Relaxed point defects in ZrTi3N4 (Cmmm)

Each is one defect in a periodic cell, named by the atoms that it adds and removes. Nearby atoms may have rearranged, and its site needn't be the most stable one. Unless it was free, the lattice is the bulk crystal's, which may come from another functional.

O in place of one N atom (N47OTi36Zr12), relaxed in r2SCAN:
96
Lattice="6.1266 -8.66 0 6.1266 8.66 0 -6.1266 0 9.1969" pbc="T T T"
O 6.127 -6.452 0
Ti 6.127 -4.24 0
N 6.127 -2.221 0
N 3.063 -2.115 0
N 9.19 -2.115 0
Ti 3.058 0.015 0
Zr 6.127 -0.024 0
Ti 9.195 0.015 0
N 3.051 2.11 0
N 9.202 2.11 0
N 6.127 2.213 0
Zr 3.057 4.317 0
Zr 9.197 4.317 0
Ti 6.127 4.351 0
N 6.127 6.452 0
Zr 6.127 8.63 0
N 4.674 -4.346 1.525
N 7.579 -4.346 1.525
Ti 1.535 -2.155 1.537
Ti 4.591 -2.174 1.54
Ti 7.663 -2.174 1.54
N 1.603 0.007 1.529
N 4.522 -0.001 1.535
N 7.732 -0.001 1.535
N 10.65 0.007 1.529
Ti 4.61 2.172 1.518
Ti 7.643 2.172 1.518
N 4.669 4.337 1.533
N 7.585 4.337 1.533
Ti 4.592 6.505 1.537
Ti 4.511 -6.509 1.617
Ti 1.616 2.151 1.617
Ti 6.127 -4.34 3.048
N 3.046 -6.547 3.07
Zr 3.068 -4.321 3.063
N 0 -2.215 3.067
N 6.127 -2.219 3.065
N 3.064 -2.112 3.07
Zr 0 0.005 3.061
Ti 3.055 -0.01 3.06
Zr 6.127 0.001 3.067
Ti 9.198 -0.01 3.06
N 3.08 2.113 3.07
N 0 2.214 3.067
N 6.127 2.219 3.057
Zr 3.059 4.339 3.063
Ti 6.127 4.328 3.068
N 3.063 6.548 3.07
N 1.458 -4.329 4.598
N 4.669 -4.329 4.599
Ti -1.527 -2.165 4.598
Ti 1.527 -2.165 4.598
Ti 4.6 -2.165 4.599
Ti 7.653 -2.165 4.599
N -1.604 -0.003 4.598
N 1.604 -0.003 4.598
N 4.523 -0.003 4.598
N 7.73 -0.003 4.598
Ti -1.543 2.167 4.623
Ti 1.543 2.167 4.623
Ti 4.584 2.167 4.574
Ti 7.67 2.167 4.574
N 1.458 4.331 4.599
N 4.669 4.331 4.598
N 3.08 -6.547 6.127
Ti 0 -4.34 6.148
Zr 3.059 -4.321 6.134
N 0 -2.219 6.132
N 6.127 -2.215 6.129
N 3.063 -2.112 6.126
Ti -3.072 -0.01 6.136
Zr 0 0.001 6.13
Ti 3.072 -0.01 6.136
Zr 6.127 0.005 6.136
N 3.046 2.113 6.127
N 0 2.219 6.139
N 6.127 2.214 6.13
Ti 0 4.328 6.128
Zr 3.068 4.339 6.134
N 3.064 6.548 6.126
Ti 1.616 -6.509 7.58
Ti 4.511 2.151 7.58
N -1.452 -4.346 7.672
N 1.452 -4.346 7.672
Ti -1.536 -2.174 7.657
Ti 1.536 -2.174 7.657
Ti 4.592 -2.155 7.66
N -4.524 0.007 7.668
N -1.605 -0.001 7.662
N 1.605 -0.001 7.662
N 4.524 0.007 7.668
Ti -1.516 2.172 7.679
Ti 1.516 2.172 7.679
N -1.458 4.337 7.664
N 1.458 4.337 7.664
Ti 1.535 6.505 7.66

F in place of one N atom (FN47Ti36Zr12), relaxed in r2SCAN:
96
Lattice="6.1266 -8.66 0 6.1266 8.66 0 -6.1266 0 9.1969" pbc="T T T"
F 6.127 -6.453 0
Ti 6.127 -4.135 0
N 6.127 -2.195 0
N 3.062 -2.117 0
N 9.191 -2.117 0
Ti 3.053 0.025 0
Zr 6.127 -0.028 0
Ti 9.2 0.025 0
N 3.037 2.108 0
N 9.217 2.108 0
N 6.127 2.215 0
Zr 3.049 4.306 0
Zr 9.204 4.306 0
Ti 6.127 4.365 0
N 6.127 6.435 0
Zr 6.127 8.538 0
N 4.68 -4.359 1.517
N 7.573 -4.359 1.517
Ti 1.541 -2.156 1.546
Ti 4.585 -2.17 1.545
Ti 7.669 -2.17 1.545
N 1.602 0.014 1.529
N 4.523 0.002 1.536
N 7.73 0.002 1.536
N 10.652 0.014 1.529
Ti 4.622 2.177 1.516
Ti 7.631 2.177 1.516
N 4.67 4.339 1.533
N 7.583 4.339 1.533
Ti 4.585 6.504 1.546
Ti 4.43 -6.517 1.688
Ti 1.696 2.143 1.688
Ti 6.127 -4.351 3.037
N 3.028 -6.548 3.083
Zr 3.065 -4.308 3.065
N 0 -2.213 3.07
N 6.127 -2.219 3.063
N 3.065 -2.111 3.075
Zr 0 0.013 3.054
Ti 3.058 -0.025 3.063
Zr 6.127 0.005 3.068
Ti 9.196 -0.025 3.063
N 3.099 2.112 3.083
N 0 2.212 3.05
N 6.127 2.221 3.059
Ti 6.127 4.325 3.072
Zr 3.062 4.352 3.065
N 3.062 6.549 3.075
N 1.455 -4.327 4.601
N 4.672 -4.327 4.596
Ti -1.518 -2.167 4.597
Ti 1.518 -2.167 4.597
Ti 4.608 -2.167 4.6
Ti 7.645 -2.167 4.6
N -1.6 -0.007 4.597
N 1.6 -0.007 4.597
N 4.527 -0.007 4.6
N 7.727 -0.007 4.6
Ti -1.553 2.169 4.643
Ti 1.553 2.169 4.643
Ti 4.574 2.169 4.554
Ti 7.68 2.169 4.554
N 1.455 4.333 4.596
N 4.672 4.333 4.601
N 3.099 -6.548 6.114
Zr 3.062 -4.308 6.132
N 0 -2.219 6.133
N 6.127 -2.213 6.127
N 3.062 -2.111 6.122
Ti -3.069 -0.025 6.134
Zr 0 0.005 6.129
Ti 3.069 -0.025 6.134
Zr 6.127 0.013 6.143
N 3.028 2.112 6.114
N 0 2.221 6.137
N 6.127 2.212 6.147
Ti 0 4.325 6.125
Zr 3.065 4.352 6.132
N 3.065 6.549 6.122
Ti 0 -4.351 6.16
Ti 1.696 -6.517 7.509
Ti 4.43 2.143 7.509
N -1.446 -4.359 7.68
N 1.446 -4.359 7.68
Ti -1.542 -2.17 7.652
Ti 1.542 -2.17 7.652
Ti 4.585 -2.156 7.651
N -4.525 0.014 7.668
N -1.603 0.002 7.661
N 1.603 0.002 7.661
N 4.525 0.014 7.668
Ti -1.504 2.177 7.681
Ti 1.504 2.177 7.681
N -1.457 4.339 7.664
N 1.457 4.339 7.664
Ti 1.541 6.504 7.651

Se in place of one N atom (N47SeTi36Zr12), relaxed in r2SCAN:
96
Lattice="6.1266 -8.66 0 6.1266 8.66 0 -6.1266 0 9.1969" pbc="T T T"
Se 6.129 -6.388 0.001
Zr 3.084 -4.348 0.001
Ti 6.13 -4.028 0.001
N 3.068 -2.12 0.001
N 6.129 -2.1 0.001
N 9.19 -2.12 0.001
Ti 3.062 0.016 0.001
Zr 6.129 0.013 0.001
Ti 9.196 0.016 0.001
N 3.094 2.103 0.001
N 9.164 2.102 0.001
N 6.129 2.229 0.001
Zr 3.048 4.311 0.001
Ti 6.13 4.342 0.001
N 6.129 6.358 0.001
Zr 6.129 8.451 0.001
N 4.665 -4.298 1.54
N 7.594 -4.298 1.54
Ti 4.59 -2.137 1.543
Ti 7.668 -2.138 1.543
N 1.622 -0.024 1.539
N 4.528 0.016 1.543
N 7.73 0.016 1.544
N 10.636 -0.024 1.539
Ti 4.624 2.181 1.532
Ti 7.634 2.181 1.531
N 4.669 4.328 1.537
N 7.59 4.328 1.537
Ti 1.549 -2.178 1.556
Ti 4.583 6.482 1.556
Ti 4.402 -6.555 1.703
Ti 1.729 2.105 1.703
Ti 6.129 -4.331 3.043
N 3.003 -6.547 3.115
Zr 3.063 -4.312 3.072
N 0.003 -2.22 3.074
N 6.129 -2.21 3.065
N 3.073 -2.113 3.076
Zr 0.003 0.003 3.053
Ti 3.066 -0.023 3.077
Zr 6.129 0.005 3.078
Ti 9.192 -0.023 3.077
N 3.129 2.113 3.115
N 0.002 2.211 3.082
N 6.13 2.223 3.073
Zr 3.069 4.349 3.072
Ti 6.129 4.327 3.076
N 3.059 6.547 3.076
Ti 1.552 -6.49 4.563
N 1.456 -4.325 4.607
N 4.676 -4.326 4.592
Ti -1.518 -2.166 4.601
Ti 1.523 -2.166 4.6
Ti 4.609 -2.166 4.598
Ti 7.65 -2.166 4.598
N -1.596 -0.009 4.591
N 1.601 -0.009 4.591
N 4.531 -0.009 4.608
N 7.728 -0.009 4.608
Ti -1.546 2.169 4.636
Ti 1.552 2.17 4.635
Ti 4.581 2.169 4.562
N 1.456 4.335 4.592
N 4.676 4.334 4.607
N 3.129 -6.547 6.084
Zr 3.069 -4.311 6.126
N 0.003 -2.21 6.134
N 6.129 -2.22 6.125
N 3.059 -2.113 6.123
Ti -3.06 -0.023 6.122
Zr 0.002 0.006 6.121
Ti 3.065 -0.023 6.122
Zr 6.129 0.003 6.145
N 3.003 2.113 6.084
N 0.003 2.223 6.126
N 6.129 2.211 6.117
Ti 0.002 4.326 6.122
Zr 3.063 4.349 6.126
N 3.073 6.547 6.123
Ti 0.003 -4.331 6.156
Ti 1.73 -6.554 7.496
Ti 4.402 2.105 7.496
Ti 4.583 -2.178 7.642
Ti 1.549 6.482 7.642
N -1.462 -4.298 7.659
N 1.467 -4.298 7.659
Ti -1.536 -2.137 7.656
Ti 1.541 -2.138 7.656
N -4.504 -0.024 7.66
N -1.598 0.016 7.655
N 1.603 0.016 7.655
N 4.51 -0.024 7.659
Ti -1.502 2.181 7.667
Ti 1.506 2.181 7.668
N -1.458 4.328 7.662
N 1.463 4.328 7.662

P in place of one N atom (N47PTi36Zr12), relaxed in r2SCAN:
96
Lattice="6.1266 -8.66 0 6.1266 8.66 0 -6.1266 0 9.1969" pbc="T T T"
P 6.127 -6.403 0
Zr 3.076 -4.341 0
Zr 9.177 -4.341 0
Ti 6.127 -4.115 0
N 3.066 -2.12 0
N 6.127 -2.134 0
N 9.187 -2.12 0
Ti 3.067 0.002 0
Zr 6.127 0.012 0
Ti 9.187 0.002 0
N 3.105 2.103 0
N 9.148 2.103 0
N 6.127 2.224 0
Ti 6.127 4.329 0
N 6.127 6.377 0
Zr 6.127 8.518 0
N 4.658 -4.294 1.547
N 7.595 -4.294 1.547
Ti 1.541 -2.176 1.547
Ti 4.589 -2.147 1.542
Ti 7.665 -2.147 1.542
N 1.622 -0.028 1.543
N 4.524 0.01 1.54
N 7.729 0.01 1.54
N 10.632 -0.028 1.543
Ti 4.61 2.173 1.531
Ti 7.643 2.173 1.531
N 4.665 4.326 1.534
N 7.588 4.326 1.534
Ti 4.586 6.484 1.547
Ti 4.471 -6.538 1.638
Ti 1.656 2.122 1.638
N 3.024 -6.548 3.1
Zr 3.061 -4.321 3.07
Ti 6.127 -4.324 3.059
N 0 -2.22 3.068
N 6.127 -2.212 3.066
N 3.068 -2.114 3.073
Zr 0 -0.001 3.059
Ti 3.066 -0.015 3.074
Zr 6.127 0.001 3.073
Ti 9.187 -0.015 3.074
N 3.103 2.112 3.1
N 0 2.213 3.096
N 6.127 2.218 3.065
Zr 3.065 4.339 3.07
Ti 6.127 4.328 3.071
N 3.059 6.546 3.073
N 1.456 -4.328 4.602
N 4.671 -4.328 4.594
Ti -1.524 -2.166 4.598
Ti 1.524 -2.166 4.598
Ti 4.602 -2.166 4.599
Ti 7.651 -2.166 4.599
N -1.602 -0.005 4.592
N 1.602 -0.005 4.592
N 4.525 -0.005 4.605
N 7.728 -0.005 4.605
Ti -1.534 2.167 4.619
Ti 1.534 2.167 4.619
Ti 4.592 2.167 4.578
Ti 7.661 2.167 4.578
N 1.456 4.332 4.594
N 4.671 4.332 4.602
N 3.103 -6.548 6.096
Ti 0 -4.324 6.138
Zr 3.065 -4.321 6.127
N 0 -2.212 6.131
N 6.127 -2.22 6.128
N 3.059 -2.114 6.124
Ti -3.061 -0.015 6.122
Zr 0 0.001 6.124
Ti 3.061 -0.015 6.122
Zr 6.127 -0.001 6.138
N 3.024 2.112 6.096
N 0 2.218 6.132
N 6.127 2.213 6.1
Ti 0 4.328 6.125
Zr 3.061 4.339 6.127
N 3.068 6.546 6.124
Ti 1.656 -6.538 7.559
N -1.469 -4.294 7.65
N 1.469 -4.294 7.65
Ti 4.471 2.122 7.559
Ti 4.586 -2.176 7.65
Ti -1.538 -2.147 7.655
Ti 1.538 -2.147 7.655
N -4.505 -0.028 7.654
N -1.602 0.01 7.657
N 1.602 0.01 7.657
N 4.505 -0.028 7.654
Ti -1.517 2.173 7.666
Ti 1.517 2.173 7.666
N -1.462 4.326 7.663
N 1.462 4.326 7.663
Ti 1.541 6.484 7.65

B in place of one N atom (BN47Ti36Zr12), relaxed in r2SCAN:
96
Lattice="6.1266 -8.66 0 6.1266 8.66 0 -6.1266 0 9.1969" pbc="T T T"
B 6.127 -6.442 0
Zr 3.064 -4.328 0
Ti 6.127 -4.301 0
Zr 9.189 -4.328 0
N 6.127 -2.192 0
N 3.063 -2.114 0
N 9.191 -2.114 0
Ti 3.067 -0.006 0
Zr 6.127 0.015 0
Ti 9.187 -0.006 0
N 3.08 2.115 0
N 9.173 2.115 0
N 6.127 2.219 0
Ti 6.127 4.313 0
N 6.127 6.416 0
Zr 6.127 8.629 0
Ti 4.602 -6.493 1.527
N 4.66 -4.314 1.541
N 7.593 -4.314 1.541
Ti 1.535 -2.173 1.533
Ti 4.591 -2.159 1.532
Ti 7.662 -2.159 1.532
N 1.612 -0.011 1.54
N 4.523 0.002 1.534
N 7.73 0.002 1.534
N 10.641 -0.011 1.54
Ti 1.525 2.167 1.527
Ti 4.598 2.164 1.538
Ti 7.655 2.164 1.538
N 4.667 4.325 1.533
N 7.586 4.325 1.533
Ti 4.592 6.487 1.533
N 3.053 -6.546 3.078
Zr 3.06 -4.331 3.069
Ti 6.127 -4.323 3.073
N 0 -2.219 3.065
N 6.127 -2.215 3.066
N 3.064 -2.113 3.066
Zr 0 -0.003 3.064
Ti 3.068 0.002 3.07
Zr 6.127 -0.001 3.067
Ti 9.185 0.002 3.07
N 3.074 2.114 3.078
N 0 2.217 3.071
N 6.127 2.216 3.07
Zr 3.067 4.329 3.069
Ti 6.127 4.331 3.067
N 3.063 6.547 3.066
N 1.458 -4.331 4.601
N 4.669 -4.331 4.596
Ti -1.532 -2.164 4.597
Ti 1.532 -2.164 4.597
Ti 4.594 -2.164 4.6
N -1.604 0.001 4.596
N 1.604 0.001 4.596
N 4.522 0.001 4.601
N 7.731 0.001 4.601
Ti -1.521 2.163 4.592
Ti 1.521 2.163 4.592
Ti 4.605 2.163 4.605
Ti 7.648 2.163 4.605
N 1.458 4.329 4.596
N 4.669 4.329 4.601
Ti 1.532 6.496 4.6
N 3.074 -6.546 6.119
Ti 0 -4.323 6.124
Zr 3.067 -4.331 6.128
N 0 -2.215 6.131
N 6.127 -2.219 6.132
N 3.063 -2.113 6.131
Ti -3.059 0.002 6.126
Zr 0 -0.001 6.129
Ti 3.059 0.002 6.126
Zr 6.127 -0.003 6.133
N 3.053 2.114 6.119
N 0 2.216 6.126
N 6.127 2.217 6.125
Ti 0 4.331 6.13
Zr 3.06 4.329 6.128
N 3.064 6.547 6.131
Ti 1.525 -6.493 7.669
N -1.467 -4.314 7.656
N 1.467 -4.314 7.656
Ti -1.536 -2.159 7.665
Ti 1.536 -2.159 7.665
Ti 4.592 -2.173 7.664
N -4.515 -0.011 7.657
N -1.604 0.002 7.663
N 1.604 0.002 7.663
N 4.515 -0.011 7.657
Ti -1.529 2.164 7.659
Ti 1.529 2.164 7.659
Ti 4.602 2.167 7.669
N -1.46 4.325 7.664
N 1.46 4.325 7.664
Ti 1.535 6.487 7.664

C in place of one N atom (CN47Ti36Zr12), relaxed in r2SCAN:
96
Lattice="6.1266 -8.66 0 6.1266 8.66 0 -6.1266 0 9.1969" pbc="T T T"
C 6.127 -6.445 0
Zr 3.062 -4.326 0
Ti 6.127 -4.336 0
N 6.127 -2.203 0
N 3.063 -2.112 0
N 9.191 -2.112 0
Ti 3.065 -0.005 0
Zr 6.127 0.012 0
Ti 9.188 -0.005 0
N 3.069 2.115 0
N 9.184 2.115 0
N 6.127 2.219 0
Zr 3.065 4.334 0
Ti 6.127 4.318 0
N 6.127 6.427 0
Zr 6.127 8.65 0
Ti 4.621 -6.49 1.508
N 4.664 -4.321 1.537
N 7.59 -4.321 1.537
Ti 1.532 -2.172 1.532
Ti 4.593 -2.159 1.531
Ti 7.66 -2.159 1.531
N 1.608 -0.005 1.537
N 4.522 0.001 1.533
N 7.731 0.001 1.533
N 10.646 -0.005 1.537
Ti 1.506 2.17 1.508
Ti 4.595 2.163 1.539
Ti 7.659 2.163 1.539
N 4.668 4.326 1.533
N 7.585 4.326 1.533
Ti 4.594 6.488 1.532
N 3.062 -6.547 3.071
Zr 3.06 -4.333 3.068
Ti 6.127 -4.326 3.073
N 0 -2.218 3.065
N 6.127 -2.216 3.066
N 3.063 -2.114 3.064
Zr 0 -0.002 3.067
Ti 3.068 0.003 3.07
Zr 6.127 -0.001 3.066
Ti 9.185 0.003 3.07
N 3.065 2.113 3.071
N 0 2.217 3.064
N 6.127 2.216 3.071
Zr 3.067 4.327 3.068
Ti 6.127 4.331 3.066
N 3.063 6.546 3.064
N 1.458 -4.331 4.6
N 4.669 -4.331 4.597
Ti 1.533 -2.165 4.598
Ti 4.593 -2.165 4.599
N -1.605 0.001 4.598
N 1.605 0.001 4.598
N 4.522 0.001 4.599
N 7.731 0.001 4.599
Ti -1.526 2.164 4.591
Ti 1.526 2.164 4.591
Ti 4.601 2.164 4.606
Ti 7.653 2.164 4.606
N 1.458 4.329 4.597
N 4.669 4.329 4.6
Ti 1.533 6.495 4.599
Ti 4.593 6.495 4.598
N 3.065 -6.547 6.126
Ti 0 -4.326 6.124
Zr 3.067 -4.333 6.129
N 0 -2.216 6.131
N 6.127 -2.218 6.132
N 3.063 -2.114 6.133
Ti -3.059 0.003 6.127
Zr 0 -0.001 6.131
Ti 3.059 0.003 6.127
Zr 6.127 -0.002 6.13
N 3.062 2.113 6.126
N 0 2.216 6.126
N 6.127 2.217 6.132
Ti 0 4.331 6.131
Zr 3.06 4.327 6.129
N 3.063 6.546 6.133
Ti 1.506 -6.49 7.689
N -1.463 -4.321 7.66
N 1.463 -4.321 7.66
Ti -1.533 -2.159 7.666
Ti 1.533 -2.159 7.666
Ti 4.594 -2.172 7.665
N -4.519 -0.005 7.66
N -1.605 0.001 7.664
N 1.605 0.001 7.664
N 4.519 -0.005 7.66
Ti -1.532 2.163 7.657
Ti 1.532 2.163 7.657
Ti 4.621 2.17 7.689
N -1.459 4.326 7.664
N 1.459 4.326 7.664
Ti 1.532 6.488 7.665

S in place of one N atom (N47STi36Zr12), relaxed in r2SCAN:
96
Lattice="6.1266 -8.66 0 6.1266 8.66 0 -6.1266 0 9.1969" pbc="T T T"
S 6.129 -6.401 0.001
Zr 3.08 -4.344 0.001
Ti 6.129 -4.088 0.001
N 3.068 -2.118 0.001
N 6.129 -2.133 0.001
N 9.191 -2.118 0.001
Ti 3.064 0.013 0.001
Zr 6.129 0.004 0.001
Ti 9.195 0.013 0.001
N 3.089 2.105 0.001
N 9.17 2.105 0.001
N 6.129 2.225 0.001
Zr 3.052 4.316 0.001
Ti 6.129 4.341 0.001
N 6.129 6.382 0.001
Zr 6.129 8.497 0.001
N 4.666 -4.307 1.539
N 7.592 -4.307 1.539
Ti 4.591 -2.148 1.544
Ti 7.667 -2.148 1.544
N 1.619 -0.018 1.538
N 4.526 0.011 1.541
N 7.732 0.012 1.541
N 10.639 -0.018 1.538
Ti 4.618 2.178 1.527
Ti 7.64 2.178 1.527
N 4.669 4.33 1.536
N 7.59 4.33 1.536
Ti 1.546 -2.171 1.552
Ti 4.586 6.489 1.552
Ti 4.442 -6.538 1.672
Ti 1.689 2.122 1.672
Ti 6.129 -4.33 3.048
N 3.018 -6.547 3.102
Zr 3.065 -4.316 3.07
N 0.003 -2.218 3.072
N 6.129 -2.212 3.065
N 3.071 -2.113 3.075
Zr 0.003 0.003 3.057
Ti 3.063 -0.017 3.072
Zr 6.129 0.004 3.074
Ti 9.195 -0.017 3.072
N 3.114 2.113 3.102
N 0.002 2.213 3.084
N 6.129 2.221 3.067
Zr 3.067 4.344 3.07
Ti 6.129 4.328 3.073
N 3.061 6.547 3.075
N 1.458 -4.326 4.604
N 4.674 -4.326 4.595
Ti -1.52 -2.165 4.6
Ti 1.525 -2.165 4.6
Ti 4.607 -2.165 4.599
Ti 7.652 -2.165 4.599
N -1.598 -0.006 4.594
N 1.603 -0.006 4.594
N 4.528 -0.006 4.605
N 7.73 -0.006 4.605
Ti -1.542 2.169 4.63
Ti 1.547 2.169 4.63
Ti 4.584 2.169 4.569
Ti 7.674 2.169 4.569
N 1.458 4.334 4.595
N 4.674 4.334 4.604
N 3.114 -6.547 6.097
Zr 3.067 -4.316 6.129
N 0.003 -2.212 6.133
N 6.129 -2.218 6.127
N 3.061 -2.113 6.124
Ti -3.063 -0.017 6.127
Zr 0.003 0.004 6.124
Ti 3.068 -0.017 6.127
Zr 6.129 0.003 6.142
N 3.018 2.113 6.097
N 0.003 2.221 6.132
N 6.129 2.213 6.114
Ti 0.003 4.328 6.125
Zr 3.065 4.344 6.128
N 3.071 6.547 6.124
Ti 0.003 -4.33 6.151
Ti 1.689 -6.538 7.527
Ti 4.442 2.122 7.527
Ti 4.586 -2.171 7.647
Ti 1.546 6.489 7.647
N -1.46 -4.307 7.66
N 1.465 -4.307 7.66
Ti -1.536 -2.148 7.655
Ti 1.541 -2.148 7.655
N -4.508 -0.018 7.66
N -1.6 0.011 7.658
N 1.605 0.012 7.658
N 4.513 -0.018 7.66
Ti -1.509 2.178 7.671
Ti 1.514 2.178 7.672
N -1.458 4.33 7.663
N 1.463 4.33 7.663

Cl in place of one N atom (ClN47Ti36Zr12), relaxed in r2SCAN:
96
Lattice="6.1266 -8.66 0 6.1266 8.66 0 -6.1266 0 9.1969" pbc="T T T"
Cl 6.129 -6.4 0.001
Zr 3.081 -4.349 0.001
Ti 6.13 -4.039 0.001
N 3.066 -2.117 0.001
N 6.129 -2.124 0.001
N 9.193 -2.117 0.001
Ti 3.058 0.022 0.001
Zr 6.129 -0.001 0.001
Ti 9.201 0.022 0.001
N 3.061 2.107 0.001
N 9.198 2.107 0.001
N 6.129 2.224 0.001
Zr 3.051 4.311 0.001
Ti 6.129 4.352 0.001
N 6.129 6.374 0.001
Zr 6.13 8.446 0.001
N 4.675 -4.326 1.527
N 7.584 -4.326 1.527
Ti 4.587 -2.147 1.546
Ti 7.672 -2.148 1.546
N 1.613 -0.005 1.534
N 4.527 0.013 1.541
N 7.731 0.013 1.541
N 10.646 -0.004 1.533
Ti 4.626 2.181 1.526
Ti 7.633 2.181 1.525
N 4.671 4.331 1.537
N 7.587 4.331 1.537
Ti 1.548 -2.173 1.556
Ti 4.583 6.488 1.556
Ti 4.394 -6.536 1.717
Ti 1.738 2.125 1.717
Ti 6.129 -4.34 3.036
N 3.004 -6.548 3.11
Zr 3.064 -4.309 3.07
N 0.003 -2.218 3.074
N 6.129 -2.213 3.064
N 3.071 -2.112 3.077
Zr 0.003 0.007 3.052
Ti 3.063 -0.024 3.071
Zr 6.129 0.006 3.074
Ti 9.195 -0.024 3.071
N 3.128 2.112 3.11
N 0.002 2.211 3.058
N 6.129 2.223 3.07
Ti 6.129 4.325 3.076
Zr 3.067 4.351 3.07
N 3.061 6.548 3.077
Ti 1.557 -6.49 4.558
N 1.456 -4.325 4.606
N 4.676 -4.326 4.592
Ti -1.517 -2.166 4.599
Ti 1.522 -2.166 4.599
Ti 4.61 -2.166 4.6
Ti 7.649 -2.166 4.599
N -1.596 -0.009 4.593
N 1.601 -0.009 4.593
N 4.53 -0.009 4.606
N 7.728 -0.009 4.606
Ti -1.551 2.17 4.641
Ti 1.556 2.17 4.64
Ti 4.575 2.17 4.557
N 1.456 4.335 4.593
N 4.676 4.334 4.606
N 3.128 -6.548 6.089
Zr 3.067 -4.309 6.128
N 0.003 -2.213 6.135
N 6.129 -2.218 6.124
N 3.061 -2.112 6.122
Ti -3.064 -0.024 6.127
Zr 0.002 0.007 6.125
Ti 3.069 -0.024 6.127
Zr 6.129 0.007 6.147
N 3.004 2.112 6.089
N 0.003 2.223 6.129
N 6.129 2.211 6.141
Ti 0.003 4.325 6.123
Zr 3.064 4.351 6.128
N 3.071 6.548 6.122
Ti 0.003 -4.34 6.163
Ti 1.738 -6.535 7.482
Ti 4.394 2.124 7.482
Ti 4.583 -2.172 7.643
Ti 1.548 6.487 7.643
N -1.452 -4.326 7.672
N 1.457 -4.326 7.672
Ti -1.54 -2.147 7.653
Ti 1.545 -2.148 7.653
N -4.514 -0.005 7.665
N -1.6 0.013 7.658
N 1.605 0.013 7.657
N 4.519 -0.004 7.665
Ti -1.501 2.18 7.673
Ti 1.506 2.181 7.674
N -1.455 4.331 7.662
N 1.461 4.331 7.662

H in place of one N atom (HN47Ti36Zr12), relaxed in r2SCAN:
96
Lattice="6.1266 -8.66 0 6.1266 8.66 0 -6.1266 0 9.1969" pbc="T T T"
Zr 6.127 -8.647 0
H 6.127 -6.442 0
Zr 3.067 -4.334 0
Zr 9.186 -4.334 0
Ti 6.127 -4.242 0
N 6.127 -2.208 0
N 3.065 -2.113 0
N 9.189 -2.113 0
Ti 3.066 -0.001 0
Zr 6.127 0.001 0
Ti 9.187 -0.001 0
N 3.064 2.115 0
N 9.189 2.115 0
N 6.127 2.214 0
Ti 6.127 4.304 0
N 6.127 6.465 0
N 4.674 -4.348 1.525
N 7.58 -4.348 1.525
Ti 4.591 -2.187 1.539
Ti 7.662 -2.187 1.539
Ti 1.53 -2.142 1.529
N 1.611 0 1.535
N 4.522 -0.005 1.535
N 7.731 -0.005 1.535
N 10.642 0 1.535
Ti 4.593 2.171 1.516
Ti 7.66 2.171 1.516
N 4.667 4.341 1.531
N 7.586 4.341 1.531
Ti 4.597 6.518 1.529
Ti 4.538 -6.508 1.593
Ti 1.588 2.152 1.593
N 3.044 -6.551 3.076
Zr 3.07 -4.33 3.06
Ti 6.127 -4.325 3.062
N 0 -2.214 3.063
N 6.127 -2.22 3.067
N 3.064 -2.114 3.07
Zr 0 0.001 3.056
Ti 3.055 -0.001 3.059
Zr 6.127 -0.002 3.067
Ti 9.198 -0.001 3.059
N 3.083 2.109 3.076
N 0 2.218 3.073
N 6.127 2.217 3.052
Zr 3.057 4.33 3.06
Ti 6.127 4.331 3.066
N 3.063 6.546 3.07
N 1.461 -4.331 4.596
N 4.666 -4.331 4.6
Ti -1.524 -2.165 4.593
Ti 1.524 -2.165 4.593
Ti 4.603 -2.165 4.604
Ti 7.651 -2.165 4.604
N -1.605 -0.002 4.597
N 1.605 -0.002 4.597
N 4.522 -0.002 4.6
N 7.731 -0.002 4.6
Ti -1.513 2.163 4.594
Ti 1.513 2.163 4.594
Ti 4.613 2.163 4.603
Ti 7.64 2.163 4.603
N 1.461 4.329 4.6
N 4.666 4.329 4.596
N 3.083 -6.551 6.121
Ti 0 -4.325 6.135
Zr 3.057 -4.33 6.136
N 0 -2.22 6.13
N 6.127 -2.214 6.134
N 3.063 -2.114 6.127
Ti -3.072 -0.001 6.138
Zr 0 -0.002 6.13
Ti 3.072 -0.001 6.138
Zr 6.127 0.001 6.141
N 3.044 2.109 6.121
N 0 2.217 6.145
N 6.127 2.218 6.124
Ti 0 4.331 6.131
Zr 3.07 4.33 6.136
N 3.064 6.546 6.127
Ti 1.588 -6.508 7.604
Ti 4.538 2.152 7.604
N -1.453 -4.348 7.672
N 1.453 -4.348 7.672
Ti -1.535 -2.187 7.658
Ti 1.535 -2.187 7.658
Ti 4.597 -2.142 7.668
N -4.516 0 7.662
N -1.604 -0.005 7.662
N 1.604 -0.005 7.662
N 4.516 0 7.662
Ti -1.534 2.171 7.68
Ti 1.534 2.171 7.68
N -1.459 4.341 7.666
N 1.459 4.341 7.666
Ti 1.53 6.518 7.668
